Relaxed structures from a DFT study of MoF6 adsorbed on Mo(110) precovered with 14.3 Zn per nm²

They can include metastable forms and reference structures, such as a clean host or a free molecule. Learned potentials proposed many of the starting structures, and made any amorphous part.

A slab (F6Mo65Zn16, net moment 1.3 μB), relaxed in rev-vdW-DF2 with the first 32 atoms held:
87
Lattice="10.9074 0 0 -3.6358 10.2836 0 0 0 27.5" pbc="T T F"
Mo 0 0 6
Mo 2.727 0 6
Mo 5.454 0 6
Mo 8.181 0 6
Mo -0.909 2.571 6
Mo 1.818 2.571 6
Mo 4.545 2.571 6
Mo 7.272 2.571 6
Mo -1.818 5.142 6
Mo 0.909 5.142 6
Mo 3.636 5.142 6
Mo 6.363 5.142 6
Mo -2.727 7.713 6
Mo 0 7.713 6
Mo 2.727 7.713 6
Mo 5.454 7.713 6
Mo 0.909 1.285 8.226
Mo 3.636 1.285 8.226
Mo 6.363 1.285 8.226
Mo 9.089 1.285 8.226
Mo 0 3.856 8.226
Mo 2.727 3.856 8.226
Mo 5.454 3.856 8.226
Mo 8.181 3.856 8.226
Mo -0.909 6.427 8.226
Mo 1.818 6.427 8.226
Mo 4.545 6.427 8.226
Mo 7.272 6.427 8.226
Mo -1.818 8.998 8.226
Mo 0.909 8.998 8.226
Mo 3.636 8.998 8.226
Mo 6.363 8.998 8.226
Mo 0.001 0.001 10.452
Mo -0.909 2.571 10.454
Mo 1.817 2.57 10.452
Mo 4.543 2.576 10.452
Mo 7.266 2.573 10.45
Mo 0.912 5.139 10.453
Mo 3.631 5.143 10.466
Mo 6.353 5.149 10.464
Mo 9.086 5.146 10.45
Mo 0.009 7.708 10.456
Mo 2.732 7.709 10.473
Mo 5.451 7.717 10.466
Mo 8.175 7.713 10.452
Mo -0.905 10.281 10.455
Mo 1.825 10.277 10.456
Mo 4.548 10.281 10.453
Mo 0.911 1.284 12.63
Mo 3.633 1.276 12.624
Mo 6.368 1.294 12.619
Mo 9.097 1.302 12.625
Mo -0.013 3.844 12.625
Mo 8.181 3.856 12.627
Mo -0.916 6.42 12.619
Mo -1.81 9.004 12.624
Mo 2.72 3.846 12.661
Mo 5.447 3.853 12.662
Mo 1.817 6.421 12.691
Mo 4.542 6.429 12.707
Mo 7.273 6.435 12.662
Mo 0.91 8.998 12.664
Mo 3.641 9.001 12.691
Mo 6.369 9.008 12.662
Zn 0.028 0.033 14.826
Zn 5.448 0.067 14.81
Zn 8.191 0.089 14.808
Zn 1.796 2.534 14.826
Zn 4.54 2.517 14.817
Zn 7.261 2.574 14.831
Zn 9.978 2.586 14.834
Zn 0.828 5.102 14.808
Zn 3.608 5.074 14.837
Zn 6.436 5.089 14.793
Zn 9.083 5.151 14.831
Zn -2.678 7.735 14.817
Zn -0.065 7.696 14.81
Zn 2.651 7.767 14.831
Zn 5.509 7.761 14.838
Zn -0.892 10.272 14.831
F 3.798 5.282 16.866
F 5.376 7.506 16.866
F 2.704 7.725 16.876
Mo 3.974 6.828 18.144
F 5.296 5.889 19.05
F 2.534 6.173 19.124
F 4.11 8.406 19.118

A slab (F6Mo65Zn16, net moment 1.3 μB), relaxed in rev-vdW-DF2 with the first 32 atoms held:
87
Lattice="10.9074 0 0 -3.6358 10.2836 0 0 0 27.5" pbc="T T F"
Mo 0 0 6
Mo 2.727 0 6
Mo 5.454 0 6
Mo 8.181 0 6
Mo -0.909 2.571 6
Mo 1.818 2.571 6
Mo 4.545 2.571 6
Mo 7.272 2.571 6
Mo -1.818 5.142 6
Mo 0.909 5.142 6
Mo 3.636 5.142 6
Mo 6.363 5.142 6
Mo -2.727 7.713 6
Mo 0 7.713 6
Mo 2.727 7.713 6
Mo 5.454 7.713 6
Mo 0.909 1.285 8.226
Mo 3.636 1.285 8.226
Mo 6.363 1.285 8.226
Mo 9.089 1.285 8.226
Mo 0 3.856 8.226
Mo 2.727 3.856 8.226
Mo 5.454 3.856 8.226
Mo 8.181 3.856 8.226
Mo -0.909 6.427 8.226
Mo 1.818 6.427 8.226
Mo 4.545 6.427 8.226
Mo 7.272 6.427 8.226
Mo -1.818 8.998 8.226
Mo 0.909 8.998 8.226
Mo 3.636 8.998 8.226
Mo 6.363 8.998 8.226
Mo 2.723 0.003 10.455
Mo 8.177 0.002 10.453
Mo 10.9 0.007 10.456
Mo 1.809 2.575 10.456
Mo 4.55 2.571 10.452
Mo 7.274 2.567 10.466
Mo 9.993 2.575 10.473
Mo -1.813 5.141 10.466
Mo 0.906 5.144 10.453
Mo 3.639 5.137 10.45
Mo 6.372 5.135 10.464
Mo -2.725 7.708 10.452
Mo 0.001 7.714 10.453
Mo 2.727 7.713 10.454
Mo 5.459 7.711 10.45
Mo 1.817 10.282 10.453
Mo 3.627 1.28 12.624
Mo 2.733 3.864 12.619
Mo 1.831 6.44 12.625
Mo 4.543 6.428 12.627
Mo -1.815 9.008 12.625
Mo 0.907 9 12.631
Mo 3.628 8.982 12.625
Mo 6.357 8.99 12.619
Mo 0.908 1.286 12.665
Mo 6.356 1.276 12.66
Mo 9.084 1.283 12.691
Mo 5.453 3.849 12.662
Mo 0 3.862 12.691
Mo 8.183 3.855 12.707
Mo -0.902 6.437 12.661
Mo 7.278 6.431 12.662
Zn 2.713 0.01 14.83
Zn -0.83 2.517 14.834
Zn 4.499 2.549 14.817
Zn 7.22 2.517 14.835
Zn 1.886 2.587 14.81
Zn 3.643 5.133 14.831
Zn -1.786 5.208 14.837
Zn 0.99 5.18 14.809
Zn 6.29 5.194 14.792
Zn 0.022 7.748 14.826
Zn 2.748 7.699 14.834
Zn 5.465 7.709 14.831
Zn -2.721 7.763 14.817
Zn 4.534 10.194 14.809
Zn 7.28 10.213 14.809
Zn 1.792 10.252 14.827
F -0.888 2.523 16.87
F 7.349 2.835 16.863
F 8.908 4.998 16.865
Mo 8.762 3.453 18.146
F -0.677 4.141 19.043
F 8.539 1.869 19.09
F 7.489 4.368 19.159

A slab (F6Mo65Zn16, net moment 1.3 μB), relaxed in rev-vdW-DF2 with the first 32 atoms held:
87
Lattice="10.9074 0 0 -3.6358 10.2836 0 0 0 27.5" pbc="T T F"
Mo 0 0 6
Mo 2.727 0 6
Mo 5.454 0 6
Mo 8.181 0 6
Mo -0.909 2.571 6
Mo 1.818 2.571 6
Mo 4.545 2.571 6
Mo 7.272 2.571 6
Mo -1.818 5.142 6
Mo 0.909 5.142 6
Mo 3.636 5.142 6
Mo 6.363 5.142 6
Mo -2.727 7.713 6
Mo 0 7.713 6
Mo 2.727 7.713 6
Mo 5.454 7.713 6
Mo 0.909 1.285 8.226
Mo 3.636 1.285 8.226
Mo 6.363 1.285 8.226
Mo 9.089 1.285 8.226
Mo 0 3.856 8.226
Mo 2.727 3.856 8.226
Mo 5.454 3.856 8.226
Mo 8.181 3.856 8.226
Mo -0.909 6.427 8.226
Mo 1.818 6.427 8.226
Mo 4.545 6.427 8.226
Mo 7.272 6.427 8.226
Mo -1.818 8.998 8.226
Mo 0.909 8.998 8.226
Mo 3.636 8.998 8.226
Mo 6.363 8.998 8.226
Mo 2.727 0 10.454
Mo 8.178 0.005 10.452
Mo 10.902 0.002 10.45
Mo 1.814 2.575 10.45
Mo 4.548 2.568 10.453
Mo 7.268 2.572 10.466
Mo 9.989 2.578 10.464
Mo -1.82 5.145 10.466
Mo 0.904 5.142 10.452
Mo 3.645 5.138 10.455
Mo 6.368 5.138 10.472
Mo -2.723 7.71 10.453
Mo 0.001 7.714 10.452
Mo 2.731 7.71 10.455
Mo 5.461 7.706 10.455
Mo 1.817 10.282 10.452
Mo 0.91 1.284 12.627
Mo 3.623 1.273 12.624
Mo 2.721 3.849 12.619
Mo 1.826 6.433 12.624
Mo -1.81 9.014 12.625
Mo 0.912 8.996 12.63
Mo 3.634 8.988 12.624
Mo 6.368 9.007 12.619
Mo 6.356 1.275 12.662
Mo 9.084 1.282 12.662
Mo 0.001 3.863 12.663
Mo 5.454 3.85 12.691
Mo 8.178 3.859 12.706
Mo -0.902 6.437 12.663
Mo 4.546 6.427 12.664
Mo 7.278 6.43 12.69
Zn 2.706 0.015 14.835
Zn 10.897 0.002 14.831
Zn -0.835 2.518 14.794
Zn 4.464 2.53 14.807
Zn 7.248 2.504 14.837
Zn 1.812 2.58 14.831
Zn 3.573 5.124 14.81
Zn -1.763 5.188 14.839
Zn 0.959 5.164 14.817
Zn 6.288 5.196 14.831
Zn 0.029 7.746 14.825
Zn 2.745 7.7 14.83
Zn -2.715 7.801 14.808
Zn 5.45 7.779 14.81
Zn 1.797 10.245 14.826
Zn 4.541 10.23 14.818
F 7.414 2.708 16.863
F 9.022 4.951 16.863
F 6.362 5.134 16.88
Mo 7.629 4.248 18.15
F 8.976 3.273 18.963
F 7.735 5.816 19.145
F 6.207 3.623 19.182

A slab (F6Mo65Zn16, net moment 1.3 μB), relaxed in rev-vdW-DF2 with the first 32 atoms held:
87
Lattice="10.9074 0 0 -3.6358 10.2836 0 0 0 27.5" pbc="T T F"
Mo 0 0 6
Mo 2.727 0 6
Mo 5.454 0 6
Mo 8.181 0 6
Mo -0.909 2.571 6
Mo 1.818 2.571 6
Mo 4.545 2.571 6
Mo 7.272 2.571 6
Mo -1.818 5.142 6
Mo 0.909 5.142 6
Mo 3.636 5.142 6
Mo 6.363 5.142 6
Mo -2.727 7.713 6
Mo 0 7.713 6
Mo 2.727 7.713 6
Mo 5.454 7.713 6
Mo 0.909 1.285 8.226
Mo 3.636 1.285 8.226
Mo 6.363 1.285 8.226
Mo 9.089 1.285 8.226
Mo 0 3.856 8.226
Mo 2.727 3.856 8.226
Mo 5.454 3.856 8.226
Mo 8.181 3.856 8.226
Mo -0.909 6.427 8.226
Mo 1.818 6.427 8.226
Mo 4.545 6.427 8.226
Mo 7.272 6.427 8.226
Mo -1.818 8.998 8.226
Mo 0.909 8.998 8.226
Mo 3.636 8.998 8.226
Mo 6.363 8.998 8.226
Mo 0.004 -0.001 10.466
Mo 2.723 0.003 10.453
Mo -0.907 2.566 10.452
Mo 1.819 2.572 10.452
Mo 4.545 2.571 10.454
Mo 7.277 2.569 10.45
Mo 0.905 5.145 10.455
Mo 3.635 5.141 10.452
Mo 6.359 5.144 10.453
Mo 9.082 5.149 10.456
Mo -0.009 7.717 10.456
Mo 2.732 7.713 10.452
Mo 5.456 7.709 10.466
Mo 8.175 7.717 10.473
Mo 1.821 10.279 10.45
Mo 4.554 10.277 10.464
Mo 3.648 1.298 12.625
Mo 6.362 1.286 12.627
Mo 5.446 3.84 12.625
Mo 8.175 3.848 12.619
Mo 0.003 3.866 12.625
Mo 2.724 3.858 12.629
Mo 1.809 6.421 12.625
Mo 0.915 9.006 12.619
Mo 0.916 1.295 12.662
Mo 9.096 1.289 12.662
Mo -0.91 6.428 12.663
Mo 4.538 6.417 12.662
Mo 7.266 6.425 12.691
Mo -1.818 9.005 12.69
Mo 3.634 8.991 12.662
Mo 6.365 8.997 12.707
Zn 2.806 0.041 14.808
Zn 0.024 0.068 14.839
Zn 8.104 0.053 14.793
Zn -0.906 2.627 14.817
Zn 1.839 2.61 14.825
Zn 4.565 2.557 14.835
Zn 7.281 2.568 14.831
Zn 3.606 5.109 14.825
Zn 6.35 5.053 14.808
Zn 9.093 5.077 14.81
Zn 0.891 5.155 14.831
Zn -2.651 7.66 14.831
Zn 0.063 7.731 14.811
Zn 2.676 7.692 14.817
Zn 5.397 7.667 14.836
Zn 1.822 10.275 14.831
F 8.173 7.705 16.88
F 5.533 7.897 16.862
F 7.114 10.158 16.863
Mo 6.914 8.609 18.146
F 5.549 9.549 18.971
F -2.546 9.231 19.134
F 6.789 7.056 19.174
